Relaxed structures from a DFT study of an O vacancy near the interface of nitrided SiO2 on the polar faces of 4H-SiC

They can include metastable forms and reference structures, such as a clean host or a free molecule. Learned potentials proposed many of the starting structures, and made any amorphous part.

A periodic cell (C166H6N26O123Si244), relaxed in HSE06:
565
Lattice="10.6704 11.089 0 -11.524 11.089 0 -0.4669 -0.38 26.8402" pbc="T T T"
C -3.529 11.791 0.559
C 7.567 11.797 0.566
C 3.292 7.292 0.71
C 0.207 7.946 0.696
C -9.491 13.151 0.736
C 1.608 13.152 0.73
C 2.865 18.379 0.705
C -0.22 19.036 0.696
C -0.962 2.943 0.825
C -4.757 6.517 0.764
C -1.391 14.03 0.821
C -5.184 17.605 0.77
C 1.219 5.06 0.889
N -2.72 8.787 0.912
N 8.376 8.788 0.914
N -5.688 9.567 0.895
N 5.41 9.567 0.896
N -0.549 10.971 0.922
N 10.547 10.971 0.925
C 0.79 16.15 0.886
N -1.847 5.824 1.032
N 2.454 10.25 0.966
N -8.644 10.25 0.968
N -6.514 12.466 0.952
N 4.584 12.467 0.953
N -4.425 14.697 0.998
N 6.671 14.698 1
N -7.326 15.373 1.001
N 3.77 15.374 0.999
N -2.274 16.914 1.034
Si -6.068 7.854 1.304
Si 5.03 7.855 1.307
Si -1.048 9.288 1.318
Si -3.99 10.008 1.276
Si 7.107 10.01 1.278
Si -1.79 12.224 1.329
Si 9.308 12.226 1.332
Si 1.568 19.639 1.348
Si -1.475 20.378 1.318
Si 0.77 3.334 1.449
Si 2.949 5.518 1.448
Si -3.049 7.077 1.423
Si 1.994 8.551 1.351
Si -6.955 10.759 1.388
Si 4.142 10.759 1.388
Si -9.944 11.414 1.383
Si 1.154 11.414 1.378
Si -4.838 12.991 1.371
Si 6.258 12.993 1.376
Si -7.761 13.678 1.388
Si 3.337 13.679 1.387
Si 0.342 14.423 1.445
Si 2.522 16.607 1.446
Si -3.476 18.167 1.425
Si -2.319 4.137 1.457
Si -0.159 6.25 1.486
Si -2.746 15.226 1.455
Si -5.679 15.867 1.46
Si 5.418 15.868 1.457
Si -0.586 17.34 1.486
C -6.102 7.774 3.216
C 4.995 7.774 3.217
C 1.993 8.497 3.245
C -0.97 9.239 3.226
C -3.966 10.03 3.202
C 7.131 10.031 3.203
C -1.838 12.223 3.23
C 9.259 12.224 3.233
C 1.567 19.586 3.244
C -1.396 20.328 3.227
C 0.749 3.334 3.313
C -2.264 4.088 3.32
C 2.885 5.565 3.313
C -0.119 6.288 3.336
C -3.118 7.057 3.295
C -6.953 10.733 3.271
C 4.144 10.734 3.27
C -9.944 11.468 3.269
C 1.154 11.469 3.265
C -4.811 12.945 3.259
C 6.286 12.946 3.263
C -7.809 13.68 3.279
C 3.288 13.681 3.278
C 0.322 14.423 3.309
C -2.691 15.177 3.318
C -5.666 15.917 3.322
C 5.431 15.919 3.32
C 2.457 16.654 3.312
C -0.545 17.378 3.335
C -3.545 18.147 3.297
Si 0.302 1.605 3.901
Si 2.456 3.83 3.929
Si -0.548 4.561 3.938
Si -3.539 5.33 3.937
Si 4.585 6.064 3.921
Si 1.592 6.787 3.922
Si -1.407 7.539 3.919
Si -4.398 8.299 3.874
Si 6.7 8.3 3.875
Si -7.387 9.006 3.878
Si 3.71 9.006 3.878
Si 0.723 9.739 3.886
Si -2.258 10.487 3.859
Si 8.84 10.488 3.86
Si -5.246 11.229 3.894
Si 5.851 11.23 3.895
Si -8.235 11.959 3.908
Si 2.861 11.959 3.906
Si -0.125 12.694 3.897
Si -3.115 13.442 3.904
Si 7.982 13.442 3.906
Si -6.095 14.178 3.913
Si 5.002 14.179 3.913
Si 2.029 14.919 3.926
Si -0.975 15.65 3.935
Si -3.966 16.419 3.937
Si 4.158 17.153 3.92
Si 1.165 17.876 3.921
Si -1.834 18.628 3.919
Si 0.297 20.828 3.887
C 0.301 1.606 5.79
C 2.448 3.834 5.809
C -0.548 4.568 5.814
C -3.539 5.324 5.815
C 4.581 6.063 5.804
C 1.587 6.79 5.809
C -1.41 7.537 5.803
C -4.402 8.282 5.78
C 6.695 8.283 5.78
C -7.386 9.003 5.783
C 3.71 9.003 5.782
C 0.727 9.736 5.781
C -2.261 10.479 5.763
C 8.837 10.48 5.764
C -5.247 11.226 5.792
C 5.85 11.227 5.792
C -8.233 11.962 5.799
C 2.863 11.962 5.797
C -0.127 12.696 5.786
C -3.112 13.439 5.793
C 7.986 13.439 5.796
C -6.091 14.182 5.799
C 5.007 14.182 5.799
C 2.022 14.923 5.807
C -0.974 15.658 5.812
C -3.966 16.414 5.814
C 4.155 17.152 5.804
C 1.162 17.88 5.808
C -1.836 18.627 5.803
C 0.301 20.825 5.782
Si 0.736 3.334 6.417
Si -2.263 4.083 6.415
Si 2.877 5.562 6.421
Si -0.128 6.303 6.417
Si -3.118 7.05 6.426
Si -6.102 7.784 6.424
Si 4.995 7.784 6.423
Si 2.007 8.512 6.427
Si -0.98 9.258 6.416
Si -3.968 9.998 6.412
Si 7.13 9.999 6.412
Si -6.955 10.728 6.419
Si 4.141 10.728 6.417
Si -9.942 11.458 6.406
Si 1.155 11.458 6.402
Si -1.834 12.198 6.398
Si 9.264 12.198 6.402
Si -4.816 12.948 6.423
Si 6.281 12.948 6.423
Si -7.795 13.688 6.418
Si 3.302 13.689 6.416
Si 0.31 14.423 6.413
Si -2.69 15.173 6.411
Si -5.671 15.912 6.427
Si 5.426 15.912 6.428
Si 2.451 16.652 6.42
Si -0.554 17.393 6.415
Si -3.545 18.139 6.423
Si 1.582 19.602 6.428
Si -1.405 20.347 6.417
C -1.407 1.103 8.279
C 0.736 3.335 8.297
C -2.27 4.087 8.286
C -5.248 4.82 8.315
C 2.878 5.561 8.298
C -0.134 6.307 8.292
C -3.115 7.044 8.317
C -6.103 7.777 8.314
C 4.992 7.776 8.312
C -9.09 8.511 8.324
C 2.005 8.51 8.322
C -0.979 9.259 8.308
C -3.97 9.994 8.305
C 7.127 9.994 8.304
C -6.957 10.726 8.315
C 4.139 10.726 8.312
C -9.939 11.453 8.285
C 1.157 11.453 8.28
C -1.835 12.192 8.275
C -4.818 12.951 8.311
C 6.28 12.95 8.311
C -7.79 13.691 8.295
C 3.307 13.692 8.293
C 0.31 14.425 8.293
C -2.697 15.178 8.281
C -5.676 15.909 8.313
C 2.453 16.65 8.297
C -0.559 17.398 8.289
C -3.542 18.134 8.314
C -1.404 20.35 8.309
Si -1.005 2.835 8.871
Si -3.965 3.591 8.94
Si 1.163 5.094 8.891
Si -1.83 5.802 8.938
Si -4.824 6.545 8.947
Si -2.685 8.771 8.941
Si -5.676 9.494 8.948
Si 5.42 9.494 8.944
Si -11.64 10.983 8.939
Si -0.544 10.983 8.933
Si -3.538 11.717 8.935
Si 7.561 11.717 8.937
Si -6.526 12.454 8.941
Si 4.571 12.454 8.939
Si -9.488 13.166 8.89
Si 1.609 13.166 8.885
Si -1.431 13.926 8.864
Si -4.393 14.681 8.937
Si -7.379 15.415 8.95
Si 3.719 15.415 8.949
Si 0.738 16.185 8.888
Si -2.255 16.893 8.931
Si -5.251 17.634 8.943
Si -3.111 19.861 8.94
Si -7.808 7.278 8.957
Si 3.288 7.278 8.955
Si 0.291 8.02 8.951
Si -8.667 10.234 8.956
Si 2.429 10.234 8.951
Si -0.134 19.11 8.952
C -1.014 2.831 10.72
C 1.62 13.154 10.743
C -1.44 13.923 10.711
C 0.74 16.196 10.747
C -3.959 3.594 10.834
C 1.164 5.105 10.75
C -1.827 5.795 10.839
C -4.821 6.542 10.841
C -2.684 8.778 10.833
C -5.684 9.482 10.846
C 5.412 9.482 10.841
C -11.633 10.992 10.843
C -0.537 10.991 10.835
C -3.537 11.722 10.831
C 7.562 11.721 10.833
C -6.532 12.454 10.835
C 4.567 12.454 10.832
C -9.477 13.155 10.75
C -4.386 14.687 10.829
C -2.251 16.889 10.83
C -5.248 17.632 10.836
C -3.109 19.867 10.831
C -7.816 7.268 10.861
C 3.279 7.268 10.858
C 0.276 8.014 10.857
C -8.674 10.228 10.866
C 2.42 10.227 10.858
C -7.377 15.417 10.856
C 3.722 15.416 10.855
C -0.147 19.105 10.858
Si 0.731 3.332 11.144
Si 0.306 14.422 11.136
Si -1.39 1.142 11.444
Si -2.234 4.057 11.448
Si -3.107 7.046 11.437
Si 7.117 9.997 11.448
Si -1.816 12.233 11.431
Si -4.825 12.964 11.44
Si 6.274 12.96 11.442
Si -2.658 15.153 11.434
Si -3.533 18.136 11.431
Si -5.231 4.819 11.48
Si 2.843 5.539 11.486
Si -0.123 6.273 11.488
Si -6.111 7.749 11.492
Si 4.985 7.749 11.485
Si -9.111 8.493 11.482
Si 1.982 8.493 11.478
Si -0.98 9.28 11.472
Si -3.979 9.999 11.452
Si -6.957 10.725 11.461
Si 4.136 10.724 11.45
Si -9.934 11.483 11.504
Si 1.161 11.482 11.495
Si -7.818 13.69 11.463
Si 3.278 13.688 11.457
Si -5.659 15.911 11.477
Si 2.419 16.627 11.487
Si -0.547 17.364 11.484
Si -1.406 20.369 11.473
C 0.731 3.325 12.868
C 0.306 14.416 12.859
C -1.374 1.165 13.348
C -3.098 7.058 13.301
C -3.991 10.011 13.337
C 7.104 10.006 13.33
C 4.128 10.709 13.335
C -1.798 12.261 13.328
C -4.843 12.979 13.309
C 6.255 12.969 13.312
C -3.524 18.147 13.294
C -2.199 4.036 13.373
C -5.19 4.827 13.396
C 2.819 5.501 13.419
C -0.134 6.248 13.438
C -6.128 7.717 13.411
C 4.966 7.719 13.403
C -9.127 8.48 13.364
C 1.963 8.481 13.361
C -0.987 9.313 13.38
C -6.961 10.712 13.35
C -7.835 13.705 13.372
C 3.26 13.7 13.363
C -2.621 15.14 13.351
C -5.619 15.924 13.391
C 2.399 16.586 13.422
C -0.555 17.338 13.433
C -1.411 20.399 13.38
C -9.931 11.505 13.49
C 1.16 11.505 13.477
Si 0.357 1.837 13.893
Si 2.208 3.736 13.88
Si -0.376 4.378 13.896
Si -3.431 5.33 13.927
Si -7.412 8.979 13.921
Si 3.681 8.98 13.909
Si 8.796 10.544 13.943
Si -2.297 10.556 13.937
Si 5.816 11.244 13.928
Si -5.271 11.255 13.942
Si -0.071 12.928 13.881
Si -3.117 13.449 13.917
Si 1.783 14.822 13.875
Si -0.8 15.469 13.888
Si -3.86 16.422 13.919
Si -1.844 18.67 13.948
Si -2.698 2.341 13.954
Si 4.545 5.962 14.046
Si -1.419 7.584 13.954
Si -4.399 8.264 13.964
Si 6.696 8.261 13.958
Si -8.188 11.981 14.001
Si 2.9 11.976 13.987
Si -6.102 14.226 13.998
Si 4.992 14.212 13.988
Si -6.545 5.957 14.054
Si 1.56 6.729 14.072
Si -10.375 9.738 14.058
Si 0.718 9.743 14.056
Si 1.139 17.815 14.072
C 0.734 3.301 15.181
C 0.308 14.385 15.171
H -4.385 8.263 15.444
H 6.709 8.257 15.438
O -3.132 5.464 15.538
O -7.605 8.929 15.543
O 3.491 8.939 15.529
O -3.571 16.548 15.533
O -2.552 10.744 15.569
O 8.525 10.7 15.575
O -7.88 12.074 15.621
O 3.191 12.058 15.611
O 7.937 13.226 15.598
O -3.131 13.286 15.556
O 4.527 5.678 15.684
N -1.579 7.788 15.667
N -5.226 11.517 15.683
N 5.837 11.477 15.668
O 4.127 16.753 15.694
N -2.01 18.865 15.659
N 1.621 6.796 15.848
N 0.748 9.431 15.8
N -6.145 14.218 15.766
N 4.942 14.182 15.751
N 1.206 17.87 15.848
N 0.324 20.503 15.798
Si 7.455 11.78 16.202
Si -3.602 11.852 16.179
H 0.72 3.275 16.269
Si -8.96 8.42 16.271
Si 2.137 8.433 16.262
Si 4.608 12.542 16.275
Si -6.468 12.573 16.288
H 0.292 14.355 16.259
Si -2.111 6.342 16.434
Si -2.528 17.41 16.42
O -0.745 5.465 16.723
Si -0.602 8.789 16.69
Si -6.518 15.618 16.749
Si 4.593 15.577 16.734
O -1.162 16.526 16.678
Si -1.027 19.86 16.683
Si 0.613 6.274 17.178
Si 0.185 17.335 17.165
O -4.968 5.173 17.712
O -2.903 6.814 17.732
O 0.041 7.703 17.724
O -5.463 16.393 17.727
O -3.277 17.861 17.745
O -0.396 18.759 17.706
O -8.509 8.395 17.799
O 2.614 8.401 17.782
O -1.286 9.726 17.812
O 7.373 11.766 17.786
O -3.604 11.96 17.757
O 3.508 15.01 17.84
O -1.672 20.809 17.811
O -6.639 12.604 17.901
O 4.439 12.57 17.892
O -7.592 15.023 17.855
Si -4.23 6.361 18.522
Si -4.654 17.553 18.517
O 1.18 5.685 18.602
O 6.058 7.869 18.646
O 0.717 16.737 18.601
O -5.187 7.656 18.709
Si -7.563 13.659 18.744
Si 3.538 13.652 18.734
O 0.159 0.712 18.926
O -0.246 11.818 18.881
O -9.059 13.066 18.904
O 2.035 13.095 18.907
O 1.957 10.439 19.236
Si 9.972 10.448 19.243
Si -1.112 10.483 19.223
Si -3.931 11.441 19.239
Si -8.681 8.863 19.317
Si 2.505 8.921 19.286
O -5.117 10.334 19.254
O -9.138 10.414 19.27
Si 7.066 11.242 19.292
Si -9.862 11.839 19.547
Si 1.239 11.858 19.531
Si 5.645 9.108 19.64
Si -5.617 8.851 19.718
O 8.47 10.589 19.742
O 4.026 9.077 19.821
O -2.582 10.756 19.756
O -3.629 5.841 19.921
O -4.117 17.008 19.94
Si 0.724 6.415 20.019
O -7.207 8.829 19.968
Si 0.232 17.466 20.011
O -0.92 6.2 20.125
O 1.531 7.863 20.071
O 6.984 12.644 20.137
O -4.14 12.775 20.118
O -1.403 17.292 20.104
O 0.966 18.933 20.063
O -6.973 13.819 20.23
O 4.142 13.802 20.215
O -0.387 9.837 20.564
O -0.824 20.929 20.6
O -2.199 3.823 20.72
Si -2.266 5.465 20.712
Si -2.753 16.604 20.716
O -2.671 14.97 20.752
O -4.935 8.506 21.129
O 6.191 8.639 21.086
O 1.032 11.95 21.147
O -10.051 11.947 21.164
Si -3.187 2.637 21.254
Si -3.643 13.784 21.289
O 1.223 5.709 21.394
O 0.745 16.77 21.387
Si -6.426 13.664 21.738
Si 4.694 13.663 21.722
Si -10.872 10.707 21.844
Si 0.217 10.704 21.822
O 6.117 14.43 21.792
O -5.015 14.454 21.847
O -2.503 5.978 22.22
O -3.468 10.417 22.158
O 7.658 10.44 22.206
O -6.087 12.137 22.181
O 5.014 12.136 22.179
O -2.945 17.118 22.227
O -2.448 1.861 22.477
Si -4.467 9.203 22.487
Si 6.633 9.242 22.495
O -2.898 12.941 22.461
O -0.99 11.201 22.749
O -0.535 0.132 22.788
O -9.837 9.928 22.818
O 1.255 9.94 22.806
O -7.539 14.183 22.768
O 3.59 14.198 22.756
Si 1.311 5.793 22.999
Si -2.552 11.445 22.985
Si 8.575 11.466 23.025
Si 0.868 16.867 22.99
O -3.704 8.102 23.335
O 7.345 8.109 23.34
O -5.715 9.806 23.312
O 5.379 9.822 23.326
O 1.844 4.372 23.517
Si -3.342 6.549 23.456
O 2.364 6.92 23.465
O 1.429 15.451 23.496
Si -3.786 17.658 23.471
O 1.918 18 23.456
Si -6.219 11.311 23.566
Si 4.875 11.327 23.574
O -4.692 5.684 23.68
O -5.121 16.771 23.695
O -0.072 6.129 23.753
O -0.508 17.194 23.759
O -7.777 11.278 23.905
O 3.315 11.295 23.901
Si 3.184 3.662 24.037
Si 2.771 14.75 24.023
Si -9.058 10.354 24.179
Si 2.035 10.366 24.168
O -2.895 11.13 24.553
O 8.224 11.153 24.591
O -6.509 7.312 24.679
O 4.595 7.319 24.704
O 4.192 4.686 24.777
Si -5.798 5.862 24.832
Si 5.295 5.86 24.844
O -2.446 6.526 24.783
Si -8.105 7.514 24.797
Si 3 7.528 24.807
O -5.374 11.969 24.802
O 5.727 11.985 24.804
O 3.772 15.773 24.773
O -2.876 17.644 24.788
O -8.549 9.04 24.942
O 2.553 9.055 24.933
Si -0.96 6.056 25.104
O -10.002 11.231 25.145
O 1.088 11.238 25.134
O -8.885 13.638 25.076
O 2.221 13.637 25.063
Si -1.398 17.146 25.107
O -0.049 2.168 25.238
O -0.469 13.273 25.234
O -2.822 2.396 25.38
O -3.241 13.462 25.369
O -1.097 4.481 25.491
Si -3.909 11.962 25.522
Si 7.187 11.981 25.537
O -1.555 15.571 25.493
Si 1.429 1.66 25.699
Si 1.007 12.757 25.692
Si -1.353 2.925 25.85
Si -1.783 14.011 25.846
O 2.547 6.72 26.146
O -0.301 7.149 26.142
O 2.126 17.794 26.142
O -0.726 18.234 26.143
O -4.99 5.874 26.224
O -5.417 16.952 26.232
H 0.792 4.685 26.641
H 0.362 15.776 26.637
